Relaxed structures from a DFT study of an O vacancy holding one H in amorphous InGaZnO4 of low density (5.24 g/cm³)

They can include metastable forms and reference structures, such as a clean host or a free molecule. Learned potentials proposed many of the starting structures, and made any amorphous part.

A periodic cell (Ga24HIn24O95Zn24, charge +1), relaxed in HSE06:
168
Lattice="13.4954 0 0 0 13.4954 0 0 0 13.4954" pbc="T T T"
O 2.014 12.759 0.028
Zn 11.621 1.742 0.149
Ga 6.082 7.759 0.112
O 9.694 1.525 0.337
In 8.857 13.114 0.372
O 4.549 1.051 0.465
O 12.848 10.505 0.539
O 12.932 0.204 0.604
O 4.782 11.06 0.616
Zn 2.899 3.676 0.699
O 5.957 6.026 0.735
O 2.687 6.428 0.801
O 2.053 9.702 0.82
Ga 0.925 5.853 0.925
Zn 9.084 8.251 1.016
Ga 11.106 10.596 1.037
Zn 1.168 0.846 1.063
Zn 8.568 2.879 1.065
Zn 2.873 11.374 1.159
In 5.709 12.849 1.157
O 10.533 12.303 1.306
O 1.045 4.15 1.506
O 4.822 8.225 1.458
Zn 0.361 9.129 1.501
O 13.436 7.105 1.822
O 7.612 12.253 1.861
O 11.975 2.13 2.132
In 4.315 6.074 2.125
O 3.876 3.987 2.264
O 10.287 7.359 2.276
In 11.795 0.012 2.416
Zn 4.899 9.889 2.37
O 2.281 1.043 2.561
Zn 13.447 3.271 2.723
O 8.592 9.425 2.666
In 4.215 1.919 2.758
Zn 11.723 6.228 2.793
O 9.052 3.249 2.911
O 11.357 10.097 2.866
O 5.11 0.012 3.062
Ga 7.923 11.032 3.175
O 6.037 2.841 3.261
O 3.419 10.924 3.25
O 11.925 4.391 3.393
Ga 10.129 8.792 3.416
Ga 10.787 2.769 3.538
O 0.558 9.504 3.487
O 13.316 12.491 3.492
O 10.366 0.83 3.672
O 6.211 10.454 3.803
Zn 0.597 7.494 3.866
Ga 12.792 10.726 3.9
O 4.923 6.093 4.046
Ga 7.652 2.869 4.055
In 1.437 0.149 4.163
O 2.434 7.618 4.153
Zn 2.416 9.603 4.405
O 0.374 1.931 4.462
O 8.923 11.789 4.537
In 4.631 12.149 4.485
O 12.539 6.674 4.613
In 5.084 4.155 4.72
Ga 9.129 0.098 4.787
O 3.53 2.675 4.871
H 13.032 1.904 4.961
O 8.016 1.468 5.215
O 10.161 8.543 5.199
O 11.297 2.871 5.401
O 3.02 13.261 5.448
O 7.087 3.958 5.463
In 12.841 4.556 5.467
In 3.737 6.912 5.589
Ga 6.056 9.764 5.595
O 12.208 10.823 5.612
O 4.457 8.913 5.718
Zn 1.719 3.216 5.758
Zn 10.494 11.557 5.939
O 1.993 10.385 6.22
O 5.665 11.507 6.182
In 11.638 7.464 6.315
Zn 3.853 1.538 6.43
O 10.057 13.43 6.432
O 4.31 5.055 6.513
O 7.29 8.744 6.505
Ga 9.067 9.002 6.624
Zn 10.327 1.909 6.658
In 7.263 2.659 7.044
Zn 2.294 12.268 6.957
O 13.336 8.337 7.061
O 11.939 5.557 7.156
In 0.038 10.421 7.205
O 2.167 2.011 7.313
O 9.535 10.622 7.345
O 5.526 1.497 7.4
O 2.77 7.456 7.372
In 3.473 9.49 7.611
O 10.113 7.935 7.701
O 0.614 12.359 7.838
O 8.947 1.92 8.037
Ga 1.154 7.683 8.134
Zn 9.004 13.266 8.093
Ga 4.969 4.883 8.2
In 5.819 11.641 8.308
O 3.578 11.651 8.269
O 6.737 4.206 8.437
Zn 6.519 8.03 8.352
O 5.394 9.596 8.494
Ga 12.273 5.589 8.928
O 5.418 6.524 8.934
O 12.24 10.568 8.858
O 7.53 12.498 8.948
O 1.734 9.258 9.013
Ga 10.43 10.653 8.976
In 1.582 1.797 9.226
O 4.239 3.52 9.255
O 0.421 6.393 9.267
O 10.405 12.485 9.299
O 7.991 7.054 9.415
O 13.128 1.193 9.47
In 5.315 1.576 9.456
Ga 9.7 7.699 9.467
In 13.087 12.406 9.629
O 11.903 3.988 9.807
Ga 7.319 5.347 9.833
Zn 8.676 2.335 10.028
O 11.01 6.516 10.009
Ga 3.419 12.238 10.018
O 5.117 12.974 10
O 9.639 9.437 10.178
O 2.325 0.181 10.434
Ga 12.008 2.233 10.454
O 8.638 4.217 10.525
O 7.045 1.484 10.63
Zn 10.328 4.824 10.577
O 10.336 1.504 10.705
O 1.731 3.306 10.73
O 3.263 5.72 10.751
Zn 4.843 6.829 10.777
Ga 1.82 9.812 10.78
Zn 7.127 12.721 10.923
Ga 3.586 3.87 10.969
O 0.706 11.212 11.046
Ga 10.428 13.162 11.003
In 1.404 6.363 11.079
O 3.437 10.743 11.107
O 4.347 1.94 11.296
O 6.26 5.536 11.357
O 6.803 10.832 11.49
O 12.162 12.865 11.47
O 1.776 8.257 11.777
O 9.154 12.262 11.944
In 8.603 10.035 11.983
Zn 5.095 10.351 12.101
O 12.53 2.661 12.201
O 4.87 8.239 12.219
Ga 0.693 3.397 12.303
In 3.049 0.751 12.41
In 6.071 1.784 12.545
O 0.578 5.259 12.607
O 4.229 4.058 12.748
In 0.048 12.037 12.847
Ga 5.959 4.727 12.969
O 6.933 13.475 13.031
O 7.712 8.355 13.195
O 1.813 2.248 13.261
In 3.125 8.268 13.447
O 7.068 3.332 13.462
O 10.01 9.653 13.459
